Relaxed point defects in CdSb2O6 (P-31m)

Each is one defect in a periodic cell, named by the atoms that it adds and removes. Nearby atoms may have rearranged, and its site needn't be the most stable one. Unless it was free, the lattice is the bulk crystal's, which may come from another functional.

O in place of one Cd atom (Cd7O49Sb16, charge -2), loosely relaxed in r2SCAN:
72
Lattice="0 0 9.6559 5.2602 9.1109 0 -5.2602 9.1109 0" pbc="T T T"
Cd 2.623 4.548 0.011
Cd 0.005 9.111 0.009
Cd 2.623 13.672 0.014
O 1.651 6.214 1.346
O -0.958 7.444 1.337
O 4.25 7.367 1.349
O -3.274 9.112 1.322
O -0.958 10.777 1.338
O 1.652 12.006 1.346
O -0.721 13.647 1.347
O 1.678 2.938 1.391
O -0.723 4.573 1.351
O 1.878 9.11 1.38
O 4.254 10.85 1.354
O 1.677 15.287 1.386
Sb -0.027 3.03 2.425
Sb -0.009 6.08 2.424
Sb -2.651 7.614 2.396
Sb 2.644 7.586 2.419
Sb -2.65 10.609 2.398
Sb 2.644 10.633 2.42
Sb -0.007 12.141 2.423
Sb -0.027 15.192 2.421
O 0.957 1.667 3.507
O 0.674 4.558 3.512
O -1.673 6.254 3.5
O 0.965 7.439 3.505
O -1.927 9.111 3.53
O 3.33 9.109 3.515
O 0.965 10.781 3.504
O -1.671 11.969 3.5
O 0.676 13.665 3.508
O 0.954 16.555 3.503
O 3.57 6.202 3.554
O 3.57 12.017 3.557
Cd -2.627 4.596 4.817
Cd -5.235 9.111 4.824
Cd -0.029 9.109 4.819
Cd -2.631 13.624 4.817
O -3.585 6.227 6.128
O 1.65 6.197 6.129
O -0.974 7.408 6.148
O 1.896 9.11 6.131
O -0.973 10.811 6.145
O -3.592 11.993 6.131
O 1.649 12.02 6.124
O -0.694 4.502 6.176
O -3.339 9.111 6.193
O 4.317 10.736 6.196
O -0.693 13.715 6.169
O -0.938 16.595 6.194
Sb -0.015 6.037 7.23
Sb 2.61 7.555 7.199
Sb 2.606 10.664 7.199
Sb -0.013 12.182 7.226
Sb 0.028 2.988 7.3
Sb -2.627 7.585 7.265
Sb -2.625 10.637 7.262
Sb 0.034 15.225 7.29
O 0.715 4.565 8.328
O -1.642 6.198 8.325
O 3.57 6.184 8.288
O 0.937 7.427 8.288
O -1.84 9.111 8.282
O 0.934 10.793 8.287
O -1.64 12.027 8.319
O 3.558 12.038 8.288
O 0.722 13.653 8.322
O -4.169 7.304 8.396
O 3.119 9.115 8.434
O -4.157 10.922 8.403
O 4.519 9.18 8.7

O in place of one Cd atom (Cd7O49Sb16, charge +3, atomic moments summing to 0.8 μB), loosely relaxed in r2SCAN:
72
Lattice="0 0 9.6559 5.2602 9.1109 0 -5.2602 9.1109 0" pbc="T T T"
Cd 2.607 13.682 0.019
O 4.529 9.673 0.105
O 4.155 10.7 1.048
O -0.701 4.498 1.315
O -0.969 7.397 1.314
O 1.873 9.027 1.327
O -3.335 9.055 1.274
O -0.953 10.732 1.321
O -3.596 11.946 1.277
O 1.636 11.93 1.342
O -0.724 13.628 1.317
O 1.659 15.271 1.335
O 1.642 6.162 1.353
O 4.227 7.362 1.37
Sb 0.065 3.042 2.391
Sb -0.016 6.043 2.413
Sb -2.632 7.529 2.379
Sb 2.599 7.515 2.444
Sb 2.49 10.534 2.438
Sb -2.618 10.576 2.366
Sb -0.035 12.131 2.408
Sb -0.016 15.145 2.391
O 3.635 11.855 3.328
O -4.348 10.669 3.371
O 0.943 16.562 3.446
O 0.696 4.518 3.508
O -1.681 6.176 3.483
O 0.929 7.422 3.511
O -1.971 9.061 3.468
O 3.306 9.077 3.484
O 0.89 10.747 3.541
O -1.712 11.954 3.47
O 0.685 13.638 3.488
O -1.674 15.275 3.537
Cd -5.254 9.102 4.83
Cd -0.102 9.092 4.801
Cd -2.599 13.624 4.801
Cd 2.596 13.708 4.794
O -0.727 4.575 6.118
O 1.605 6.2 6.058
O -3.584 6.255 6.115
O -3.559 12.012 6.096
O 1.634 12.05 6.086
O -0.946 1.685 6.193
O -0.976 7.503 6.181
O 4.321 7.483 6.199
O -3.335 9.139 6.176
O -0.943 10.769 6.17
O -0.721 13.713 6.179
O 2.122 9.137 6.408
Sb 0.052 3.107 7.197
Sb -0.048 6.096 7.22
Sb 2.619 7.418 7.151
Sb -2.616 10.643 7.246
Sb 2.635 10.83 7.207
Sb -0.023 12.177 7.231
Sb -2.663 7.615 7.269
Sb 0.055 15.205 7.27
O 0.994 1.785 8.281
O -1.632 2.996 8.311
O 0.733 4.617 8.272
O -1.671 6.241 8.319
O -4.279 7.425 8.345
O 1.01 7.444 8.285
O 1.014 10.83 8.312
O -1.657 12.01 8.323
O 0.733 13.656 8.306
O -1.653 15.348 8.338
O -1.92 9.133 8.357
O 3.584 9.434 8.928
Cd 2.625 4.553 9.647
Cd -0.003 9.089 9.624

O in place of one Cd atom (Cd7O49Sb16, charge +1, atomic moments summing to 0.9 μB), loosely relaxed in r2SCAN:
72
Lattice="0 0 9.6559 5.2602 9.1109 0 -5.2602 9.1109 0" pbc="T T T"
Cd -2.648 4.594 0.024
Cd -2.632 13.654 0.001
O 4.492 9.659 0.054
O 4.137 10.686 1.024
O -0.703 4.497 1.316
O 4.213 7.347 1.344
O -0.983 7.383 1.315
O 1.841 9.019 1.337
O -3.287 9.06 1.269
O -0.951 10.747 1.308
O 1.625 11.934 1.343
O -3.593 11.966 1.293
O -0.734 13.634 1.328
O 1.628 6.148 1.359
O 1.646 15.261 1.351
Sb -2.636 10.541 2.34
Sb 0.067 3.043 2.397
Sb -0.037 6.054 2.421
Sb 2.607 7.504 2.431
Sb -2.675 7.568 2.369
Sb 2.488 10.526 2.415
Sb -0.051 12.13 2.409
Sb -0.036 15.166 2.406
O 3.623 11.854 3.304
O 0.912 1.589 3.397
O 0.667 4.528 3.516
O -1.703 6.192 3.477
O 0.931 7.418 3.509
O -1.962 9.063 3.493
O 3.295 9.076 3.477
O 0.899 10.748 3.537
O -1.724 11.932 3.454
O 0.664 13.629 3.495
O 0.936 16.526 3.48
O -1.683 15.29 3.557
Cd -5.237 9.09 4.807
Cd -0.111 9.095 4.799
Cd -2.591 13.611 4.79
Cd 2.589 13.731 4.796
O -0.71 4.565 6.129
O 1.627 6.214 6.071
O -3.565 6.251 6.143
O -3.558 12.009 6.087
O 1.658 12.047 6.101
O -0.94 1.681 6.202
O -0.962 7.478 6.158
O -3.337 9.135 6.163
O -0.944 10.796 6.154
O -0.692 13.719 6.179
O -0.926 16.599 6.217
O 2.127 9.141 6.427
Sb 0.077 3.087 7.213
Sb -0.036 6.091 7.213
Sb 2.636 7.431 7.172
Sb -2.628 10.647 7.241
Sb 2.657 10.826 7.241
Sb -0.018 12.179 7.227
Sb -2.641 7.633 7.266
Sb 0.072 15.202 7.281
O 1.015 1.787 8.312
O -1.624 3.02 8.309
O 0.751 4.622 8.273
O -1.646 6.256 8.326
O 1.02 7.439 8.294
O -1.874 9.142 8.295
O 1.013 10.834 8.311
O -1.653 12.02 8.314
O 0.734 13.649 8.325
O -1.647 15.328 8.333
O -4.25 7.411 8.352
O 3.518 9.422 8.863
Cd -0.045 9.079 9.636

O in place of one Cd atom (Cd7O49Sb16, charge -1, atomic moments summing to 0.8 μB), loosely relaxed in r2SCAN:
72
Lattice="0 0 9.6559 5.2602 9.1109 0 -5.2602 9.1109 0" pbc="T T T"
Cd 2.625 4.552 0.035
Cd 0.002 9.111 0.022
Cd 2.625 13.67 0.036
O -0.725 4.577 1.346
O -0.963 7.445 1.328
O -3.287 9.113 1.313
O -0.961 10.776 1.33
O -0.723 13.645 1.345
O 1.663 2.929 1.372
O 1.641 6.219 1.354
O 4.235 7.361 1.36
O 1.909 9.112 1.36
O 4.24 10.854 1.368
O 1.644 12.002 1.356
O 1.662 15.297 1.368
Sb -0.033 3.04 2.423
Sb -0.02 6.087 2.428
Sb -2.658 7.614 2.386
Sb 2.632 7.583 2.432
Sb -2.658 10.61 2.387
Sb 2.633 10.638 2.436
Sb -0.019 12.135 2.428
Sb -0.034 15.182 2.42
O 0.951 1.677 3.499
O 0.666 4.564 3.512
O -1.682 6.26 3.496
O 0.953 7.451 3.511
O -1.945 9.111 3.519
O 3.316 9.109 3.525
O 0.954 10.772 3.514
O -1.681 11.963 3.496
O 0.668 13.659 3.51
O 0.948 16.548 3.494
O 3.573 6.212 3.563
O 3.573 12.009 3.566
Cd -2.63 4.605 4.782
Cd -5.229 9.112 4.788
Cd -0.036 9.111 4.806
Cd -2.631 13.617 4.782
O -3.572 6.225 6.124
O 1.641 6.195 6.098
O -3.572 11.998 6.125
O 1.642 12.028 6.101
O -0.934 1.622 6.211
O -0.697 4.518 6.168
O -0.957 7.426 6.151
O 4.324 7.49 6.208
O -3.33 9.113 6.181
O 1.979 9.114 6.22
O -0.956 10.796 6.153
O -0.697 13.704 6.168
Sb -0.016 6.05 7.225
Sb 2.616 7.497 7.174
Sb 2.618 10.727 7.176
Sb -0.016 12.172 7.226
Sb 0.054 3.022 7.269
Sb -2.621 7.589 7.256
Sb -2.621 10.634 7.258
Sb 0.052 15.2 7.266
O -1.67 2.911 8.297
O 0.727 4.577 8.32
O -1.64 6.211 8.325
O -4.217 7.363 8.338
O 0.983 7.426 8.281
O -1.854 9.111 8.289
O 0.985 10.799 8.285
O -4.214 10.862 8.342
O -1.64 12.012 8.327
O 0.727 13.647 8.319
O -1.673 15.311 8.292
O 3.219 9.111 8.385
O 4.404 9.111 9.014

O in place of one Sb atom (Cd8O49Sb15, charge +1, atomic moments summing to 1.7 μB), loosely relaxed in r2SCAN:
72
Lattice="0 0 9.6559 5.2602 9.1109 0 -5.2602 9.1109 0" pbc="T T T"
O -0.765 4.606 1.061
O 1.688 6.24 1.118
O -3.619 6.283 1.287
O -1 7.54 1.262
O 1.836 9.021 1.276
O 4.31 7.473 1.35
O -1.215 10.877 1.442
O 4.169 10.862 1.441
O 1.53 11.905 1.355
O -0.739 13.685 1.358
O -3.4 9.196 1.477
O 1.7 3.501 1.911
Sb -0.05 6.003 2.079
O -0.655 2.677 2.41
Sb 2.598 7.481 2.358
Sb -2.619 7.593 2.413
Sb 2.388 10.488 2.414
Sb 0.026 15.196 2.414
Sb -0.114 12.168 2.47
Sb -2.717 10.613 2.751
O 1.252 4.273 2.92
O -1.62 6.113 3.349
O 0.926 7.177 3.384
O 3.588 11.855 3.386
O -4.252 7.381 3.541
O 3.192 9.038 3.468
O 0.738 13.654 3.477
O -1.665 15.29 3.47
O -1.856 9.021 3.565
O 0.84 10.739 3.55
O -1.642 12.001 3.711
O -4.285 10.694 3.761
Cd -0.008 18.182 4.834
Cd -2.62 4.67 4.852
Cd 0.04 9.019 4.867
Cd -2.552 13.7 4.945
O -0.632 4.564 6.092
O 1.708 6.262 6.133
O -0.951 7.437 6.123
O 1.719 12.029 6.149
O -0.923 1.688 6.16
O -3.57 6.256 6.159
O -3.31 9.131 6.206
O 1.975 9.143 6.153
O -0.917 10.758 6.213
O -3.535 12.026 6.209
O -0.644 13.679 6.17
O -0.937 16.562 6.151
Sb 0.036 3.055 7.241
Sb 0.033 6.09 7.209
Sb -2.592 7.61 7.243
Sb 2.66 7.63 7.241
Sb 2.681 10.657 7.241
Sb 0.049 12.152 7.241
Sb 0.038 15.204 7.241
Sb -2.597 10.644 7.274
O -1.629 2.909 8.322
O 0.761 4.587 8.274
O -1.635 6.227 8.28
O -4.255 7.44 8.325
O 0.971 7.488 8.27
O 3.39 9.137 8.332
O 1.018 10.802 8.329
O 0.724 13.681 8.331
O -1.625 15.377 8.311
O -1.923 9.119 8.362
O -4.253 10.832 8.391
O -1.612 12.01 8.35
Cd -2.557 13.713 9.538
Cd -5.152 9.058 9.632
Cd -0.057 9.189 9.617
Cd 2.589 13.67 9.648

O in place of one Sb atom (Cd8O49Sb15, charge +3, atomic moments summing to 1.6 μB), loosely relaxed in r2SCAN:
72
Lattice="0 0 9.6559 5.2602 9.1109 0 -5.2602 9.1109 0" pbc="T T T"
O 4.203 10.745 0.982
O 1.629 12.011 1.155
O 4.222 7.407 1.295
O 1.852 9.03 1.264
O -0.852 10.754 1.262
O -0.777 13.677 1.336
O -0.98 7.227 1.409
O -3.263 9.063 1.36
O -3.707 11.797 1.402
O 1.636 15.291 1.355
O 1.594 6.023 1.555
O -1.251 4.244 1.926
Sb 2.599 10.618 2.154
O 0.55 2.509 2.3
Sb 2.606 7.6 2.428
Sb -2.38 10.469 2.398
Sb 0.049 12.201 2.354
Sb -0.055 15.205 2.41
Sb -2.655 7.493 2.46
Sb -0.021 6.087 2.711
O -1.66 3.491 2.933
O 3.417 9.252 3.334
O -4.265 10.828 3.311
O 1.096 10.877 3.418
O -1.643 11.955 3.424
O 3.591 6.297 3.549
O 0.97 7.565 3.548
O -1.863 9.011 3.544
O 0.695 13.691 3.469
O 0.914 16.593 3.478
O -1.717 6.234 3.691
O 0.738 4.64 3.811
Cd 5.171 9.028 4.915
Cd 0.048 9.187 4.912
Cd -2.522 13.689 4.922
Cd 2.519 13.705 4.965
O -0.991 1.716 6.072
O 1.661 2.876 6.115
O -0.661 4.578 6.089
O -3.358 9.119 6.141
O 1.958 9.11 6.129
O -0.989 10.805 6.149
O 1.632 12.003 6.141
O 1.683 6.232 6.194
O 4.283 7.428 6.177
O -0.933 7.479 6.186
O -0.678 13.673 6.162
O 1.641 15.373 6.155
Sb 0.001 3.039 7.197
Sb 0.01 6.084 7.243
Sb -2.624 7.607 7.219
Sb -2.653 10.637 7.229
Sb 2.621 10.643 7.201
Sb 2.627 7.614 7.257
Sb -0.025 12.141 7.26
Sb -0.002 15.191 7.253
O 0.941 1.674 8.302
O -1.681 2.919 8.265
O 0.66 4.544 8.343
O -1.671 6.215 8.297
O 3.61 6.269 8.344
O -4.265 7.412 8.339
O -1.958 9.12 8.323
O 3.342 9.148 8.298
O 0.952 10.755 8.286
O -1.71 12.016 8.328
O 0.66 13.664 8.332
O 0.986 7.41 8.369
Cd 2.558 13.712 9.519
Cd 2.633 4.67 9.555
Cd -0.029 9.038 9.558
Cd 0.039 18.12 9.559

O in place of one Sb atom (Cd8O49Sb15, charge -1, atomic moments summing to 1.7 μB), loosely relaxed in r2SCAN:
72
Lattice="0 0 9.6559 5.2602 9.1109 0 -5.2602 9.1109 0" pbc="T T T"
Cd 2.632 4.593 0.02
Cd -0.002 9.096 0.079
O -1.067 2.067 1.202
O -0.758 4.39 1.241
O -3.414 11.887 1.16
O 1.697 6.277 1.292
O -0.896 7.26 1.314
O -3.272 9.023 1.294
O 2.023 9.223 1.305
O -0.727 13.678 1.331
O 1.68 15.275 1.318
O -0.915 16.591 1.309
O -1.012 10.743 1.366
O 1.6 12.026 1.366
O -0.423 3.14 1.879
Sb -2.563 7.516 2.384
Sb 2.655 7.65 2.372
Sb -0.072 12.138 2.429
Sb 0.013 15.183 2.411
Sb 0.108 5.972 2.518
Sb -2.727 10.575 2.492
Sb 2.623 10.731 2.5
O 0.995 7.534 3.444
O 3.39 9.16 3.444
O 0.847 4.605 3.517
O -1.634 6.153 3.49
O 3.619 6.299 3.475
O -4.232 7.387 3.484
O -1.85 9.021 3.451
O -4.291 10.614 3.503
O 0.913 10.77 3.51
O -1.695 11.964 3.52
O 0.641 13.656 3.516
O 3.45 12 3.674
Cd 2.593 4.553 4.771
Cd -5.223 9.127 4.774
Cd -0.01 9.09 4.815
Cd 2.616 13.688 4.824
O -0.696 4.562 6.179
O 1.677 6.24 6.185
O -0.958 7.424 6.175
O 4.3 7.466 6.16
O -3.328 9.08 6.183
O 1.926 9.118 6.169
O -0.976 10.744 6.172
O 4.294 10.757 6.187
O -3.585 11.978 6.194
O 1.637 11.994 6.165
O -0.741 13.656 6.155
O 1.663 15.316 6.162
Sb -0.002 3.03 7.23
Sb 2.619 10.638 7.245
Sb -0.03 12.128 7.232
Sb -0.022 15.179 7.213
Sb 0.016 6.064 7.261
Sb -2.623 7.566 7.253
Sb 2.631 7.61 7.254
Sb -2.641 10.603 7.261
O 0.939 1.639 8.328
O 0.713 4.541 8.335
O -1.669 6.194 8.327
O 3.595 6.237 8.322
O 0.958 7.461 8.336
O -1.924 9.086 8.34
O 3.346 9.125 8.34
O 0.95 10.776 8.332
O -1.68 11.981 8.332
O 3.57 12.026 8.292
O 0.659 13.657 8.305
O 0.965 16.514 8.319
Cd 2.522 13.622 9.617
Cd -5.177 9.082 9.655

O in place of one Sb atom (Cd8O49Sb15, charge -3), loosely relaxed in r2SCAN:
72
Lattice="0 0 9.6559 5.2602 9.1109 0 -5.2602 9.1109 0" pbc="T T T"
Cd 2.523 13.625 0.015
Cd -5.23 9.148 0.076
Cd -2.637 13.65 0.089
Cd 0.032 9.094 0.153
O 4.128 11.026 1.093
O -3.333 11.874 1.075
O -0.845 4.517 1.214
O -0.181 3.06 1.256
O 1.679 6.257 1.311
O -0.919 7.283 1.33
O 4.309 7.466 1.331
O -3.318 9.023 1.297
O -0.693 13.661 1.338
O 1.662 15.302 1.334
O 2.025 9.237 1.362
O -0.941 10.684 1.408
O 1.626 12.029 1.394
Sb -2.575 7.561 2.401
Sb 2.608 7.655 2.404
Sb -2.792 10.667 2.423
Sb -0.048 12.092 2.442
Sb -0.005 15.176 2.422
Sb 0.048 5.877 2.485
Sb 2.727 10.792 2.574
O 0.944 7.482 3.448
O -1.893 9.076 3.444
O -1.66 6.186 3.509
O 3.595 6.284 3.486
O -4.251 7.376 3.503
O 3.381 9.126 3.501
O -4.303 10.622 3.523
O 0.942 10.758 3.536
O -1.685 11.977 3.526
O 0.621 13.652 3.53
O 0.812 4.588 3.572
O 3.512 12.041 3.695
Cd 2.597 4.545 4.747
Cd -5.202 9.143 4.756
Cd -0.032 9.091 4.751
Cd 2.619 13.654 4.771
O -0.7 4.575 6.186
O 1.679 6.246 6.194
O -0.953 7.442 6.189
O 4.304 7.465 6.175
O -3.318 9.081 6.196
O 1.914 9.116 6.183
O -0.973 10.737 6.18
O 4.296 10.75 6.199
O -3.574 11.989 6.202
O 1.634 11.993 6.177
O -0.738 13.663 6.169
O 1.671 15.311 6.182
Sb -0.003 3.038 7.227
Sb 2.625 10.64 7.25
Sb -0.023 12.126 7.236
Sb -0.015 15.182 7.233
Sb 0.012 6.072 7.268
Sb -2.622 7.574 7.269
Sb 2.632 7.61 7.264
Sb -2.638 10.609 7.278
O 0.92 1.625 8.3
O -1.698 2.941 8.276
O 0.725 4.549 8.321
O -1.672 6.206 8.334
O 3.59 6.226 8.332
O 0.96 7.463 8.347
O 3.342 9.121 8.344
O 0.961 10.777 8.34
O -1.66 11.985 8.323
O 0.672 13.658 8.314
O 0.955 16.536 8.331
O -1.914 9.092 8.354

O in place of one Sb atom (Cd8O49Sb15, charge -5), loosely relaxed in r2SCAN:
72
Lattice="0 0 9.6559 5.2602 9.1109 0 -5.2602 9.1109 0" pbc="T T T"
Cd 2.671 4.63 0.008
Cd 2.579 13.682 0.125
Cd -0.013 9.158 0.18
O -0.845 4.714 1.155
O -3.644 6.328 1.3
O 1.628 6.289 1.291
O 4.242 7.39 1.323
O -0.96 7.496 1.343
O -3.401 9.135 1.296
O 1.982 9.185 1.347
O 4.325 10.417 1.317
O -1.087 10.779 1.324
O 1.64 11.973 1.35
O -0.576 13.673 1.271
O 0.274 2.195 1.358
O -3.116 12.622 1.687
Sb -0.062 5.887 2.382
Sb 2.558 7.607 2.414
Sb -2.618 7.693 2.391
Sb -3.076 10.866 2.387
Sb -0.09 12.07 2.407
Sb -0.008 15.174 2.422
Sb 2.74 10.719 2.507
O 0.888 7.494 3.426
O -2.006 9.191 3.437
O 3.559 6.201 3.473
O -1.758 6.297 3.472
O 0.938 10.728 3.461
O 0.68 13.646 3.485
O 0.926 16.562 3.482
O 3.288 9.053 3.554
O -1.586 11.884 3.636
O 3.521 11.919 3.69
O 0.488 4.802 3.807
O -4.128 10.802 3.941
Cd 2.433 4.387 4.501
Cd -0.115 9.113 4.629
Cd -0.008 0.08 4.691
Cd -2.514 4.536 4.657
O -3.562 6.199 6.116
O -0.933 7.434 6.138
O -0.708 13.633 6.14
O -0.945 16.563 6.126
O 1.683 6.199 6.163
O -3.323 9.088 6.171
O 1.918 9.12 6.16
O -0.933 10.724 6.183
O 1.688 11.988 6.186
O -0.928 1.634 6.253
O 1.699 2.954 6.281
O -0.766 4.523 6.277
Sb 0.015 6.06 7.242
Sb -2.602 7.58 7.209
Sb 2.628 7.583 7.194
Sb -2.616 10.617 7.233
Sb 0.016 12.125 7.227
Sb 0.014 15.159 7.16
Sb 0.009 3.026 7.324
Sb 2.641 10.615 7.264
O 0.737 4.571 8.34
O -1.665 6.242 8.299
O 0.97 7.455 8.301
O -1.908 9.093 8.311
O 3.341 9.062 8.307
O -4.265 10.728 8.332
O 0.968 10.758 8.335
O -1.63 11.981 8.313
O 0.729 13.667 8.283
O -1.637 15.331 8.274
O 0.969 16.513 8.263
O 3.588 11.956 8.385
Cd 0.035 18.083 9.636

O in place of one Sb atom (Cd8O49Sb15, charge +2, atomic moments summing to 2.6 μB), loosely relaxed in r2SCAN:
72
Lattice="0 0 9.6559 5.2602 9.1109 0 -5.2602 9.1109 0" pbc="T T T"
O 4.246 10.747 1.008
O 1.634 12.011 1.123
O 4.235 7.388 1.278
O 1.847 9.021 1.255
O -3.227 9.05 1.348
O -0.851 10.744 1.273
O -0.754 13.66 1.344
O -0.952 7.197 1.418
O -3.616 11.85 1.426
O 1.655 15.289 1.351
O 1.607 6.056 1.519
O -1.232 4.254 1.91
Sb 2.658 10.616 2.092
O 0.622 2.65 2.391
Sb 2.61 7.594 2.409
Sb -2.402 10.487 2.405
Sb 0.083 12.176 2.356
Sb -0.039 15.197 2.405
Sb -2.623 7.496 2.454
Sb 0.009 6.047 2.722
O -1.681 3.481 2.911
O 3.432 9.225 3.305
O -4.193 10.859 3.378
O 1.175 10.876 3.393
O 3.601 6.287 3.536
O -1.846 9.019 3.538
O -1.569 11.922 3.461
O 0.728 13.686 3.461
O 0.933 16.585 3.467
O 0.99 7.54 3.561
O -1.707 6.235 3.692
O 0.695 4.602 3.813
Cd 5.168 9.048 4.869
Cd 0.043 9.181 4.88
Cd -2.564 13.668 4.862
Cd 2.53 13.714 4.943
O 1.642 2.894 6.145
O -3.376 9.127 6.142
O 1.936 9.114 6.115
O -1.001 10.796 6.148
O 4.264 10.821 6.092
O 1.631 12.013 6.137
O -0.705 13.672 6.147
O -0.727 4.571 6.158
O 1.641 6.218 6.189
O 4.258 7.433 6.151
O -0.962 7.471 6.197
O 1.625 15.373 6.158
Sb -0.018 3.039 7.23
Sb -2.651 7.616 7.227
Sb 2.599 7.604 7.234
Sb -2.665 10.641 7.233
Sb 2.607 10.64 7.203
Sb -0.036 12.144 7.241
Sb -0.033 15.198 7.235
Sb -0.024 6.081 7.263
O 0.936 1.675 8.317
O -1.703 6.233 8.325
O 3.576 6.253 8.319
O -1.965 9.125 8.32
O 3.318 9.128 8.279
O 0.935 10.755 8.271
O -1.71 12.015 8.323
O 3.56 12.013 8.292
O 0.643 13.673 8.311
O 0.952 16.544 8.323
O 0.644 4.552 8.369
O 0.961 7.421 8.356
Cd 2.534 13.712 9.525
Cd 2.632 4.655 9.596
Cd -0.042 9.031 9.587
Cd 0.018 18.156 9.609

O in place of one Sb atom (Cd8O49Sb15, charge -2, atomic moments summing to 0.9 μB), loosely relaxed in r2SCAN:
72
Lattice="0 0 9.6559 5.2602 9.1109 0 -5.2602 9.1109 0" pbc="T T T"
Cd -5.197 9.116 0.023
Cd 2.55 13.607 0.001
Cd 2.611 4.565 0.058
Cd 0.023 9.101 0.121
O -3.423 11.863 1.05
O -1.025 2.053 1.197
O -0.717 4.416 1.246
O 1.7 6.287 1.308
O -0.897 7.258 1.316
O -3.295 9.01 1.273
O 2.052 9.265 1.34
O -0.719 13.677 1.32
O 1.687 15.272 1.328
O -0.919 16.601 1.317
O -1.008 10.727 1.356
O 1.609 12.028 1.376
O -0.246 3.094 1.773
Sb -2.562 7.541 2.387
Sb 2.649 7.678 2.388
Sb -2.797 10.63 2.424
Sb -0.079 12.111 2.417
Sb 0.007 15.183 2.407
Sb 0.1 5.942 2.517
Sb 2.667 10.792 2.582
O 0.978 7.525 3.446
O -1.881 9.066 3.425
O 0.856 4.596 3.54
O -1.632 6.178 3.5
O 3.613 6.305 3.474
O -4.23 7.373 3.489
O 3.387 9.157 3.488
O -4.346 10.606 3.46
O 0.882 10.749 3.501
O -1.728 11.984 3.484
O 0.604 13.648 3.512
O 3.445 12.043 3.71
Cd 2.615 4.556 4.768
Cd -5.2 9.138 4.764
Cd -0.043 9.094 4.785
Cd 2.596 13.676 4.792
O -0.701 4.568 6.177
O 1.679 6.237 6.192
O -0.956 7.427 6.186
O 4.304 7.459 6.175
O -3.318 9.071 6.183
O 1.91 9.107 6.18
O -0.98 10.745 6.173
O 4.286 10.744 6.187
O -3.582 11.976 6.183
O 1.627 11.986 6.177
O -0.739 13.656 6.166
O 1.668 15.306 6.175
Sb -0.009 3.026 7.21
Sb 2.616 10.631 7.244
Sb -0.027 12.124 7.243
Sb -0.016 15.174 7.231
Sb 0.014 6.061 7.265
Sb -2.622 7.564 7.264
Sb 2.632 7.605 7.263
Sb -2.645 10.6 7.263
O 0.916 1.617 8.291
O 0.714 4.531 8.321
O -1.67 6.191 8.335
O 3.592 6.225 8.331
O 0.958 7.455 8.346
O -1.916 9.087 8.343
O 3.342 9.121 8.344
O 0.951 10.767 8.34
O -1.679 11.981 8.321
O 3.568 12.026 8.288
O 0.672 13.653 8.315
O 0.962 16.521 8.328

O in place of one Sb atom (Cd8O49Sb15, charge -4, atomic moments summing to 0.9 μB), loosely relaxed in r2SCAN:
72
Lattice="0 0 9.6559 5.2602 9.1109 0 -5.2602 9.1109 0" pbc="T T T"
Cd -2.586 13.729 0.025
Cd -0.004 9.131 0.131
Cd 2.59 13.699 0.108
O -0.826 4.716 1.124
O 4.131 10.477 1.201
O 1.644 6.26 1.304
O -3.655 6.353 1.287
O 4.242 7.432 1.333
O -0.962 7.497 1.335
O -3.36 9.183 1.291
O -0.611 13.708 1.314
O 1.911 9.175 1.39
O -0.962 10.782 1.379
O 1.649 12.001 1.383
O -3.215 12.348 1.459
O -0.066 2.178 1.567
Sb -0.066 5.885 2.374
Sb 2.547 7.598 2.421
Sb -2.614 7.689 2.378
Sb -2.787 10.8 2.416
Sb -0.031 12.153 2.437
Sb -0.003 15.221 2.435
Sb 2.634 10.693 2.567
O 0.89 7.478 3.438
O -1.936 9.177 3.445
O 3.572 6.225 3.487
O -1.76 6.294 3.46
O -4.317 7.498 3.478
O 3.299 9.056 3.538
O 0.888 10.766 3.531
O 0.711 13.704 3.505
O -1.583 11.982 3.616
O -4.192 10.754 3.661
O 3.482 11.872 3.712
O 0.519 4.766 3.755
Cd 2.43 4.459 4.579
Cd 0.009 0.119 4.707
Cd -2.474 4.53 4.671
Cd -0.059 9.081 4.701
O -3.561 6.2 6.115
O -0.932 7.432 6.134
O -0.711 13.631 6.136
O -0.94 16.561 6.131
O -0.921 1.623 6.249
O 1.683 6.21 6.161
O -3.322 9.101 6.175
O 1.931 9.115 6.161
O -0.938 10.724 6.182
O -3.58 11.995 6.23
O 1.693 11.985 6.193
O -0.742 4.525 6.26
Sb 0.017 6.066 7.246
Sb -2.6 7.574 7.201
Sb 2.641 7.583 7.206
Sb 0.016 12.128 7.225
Sb 0.016 15.151 7.161
Sb 0.014 3.019 7.31
Sb -2.609 10.615 7.26
Sb 2.647 10.611 7.267
O 0.757 4.563 8.31
O -1.662 6.238 8.296
O 0.978 7.452 8.304
O -1.909 9.082 8.316
O 3.346 9.066 8.321
O 0.971 10.759 8.335
O -1.627 11.981 8.316
O 0.727 13.663 8.291
O -1.632 15.328 8.28
O 0.977 16.512 8.26
O -4.266 10.749 8.367
O 3.596 11.964 8.371
Cd 0.061 18.073 9.64
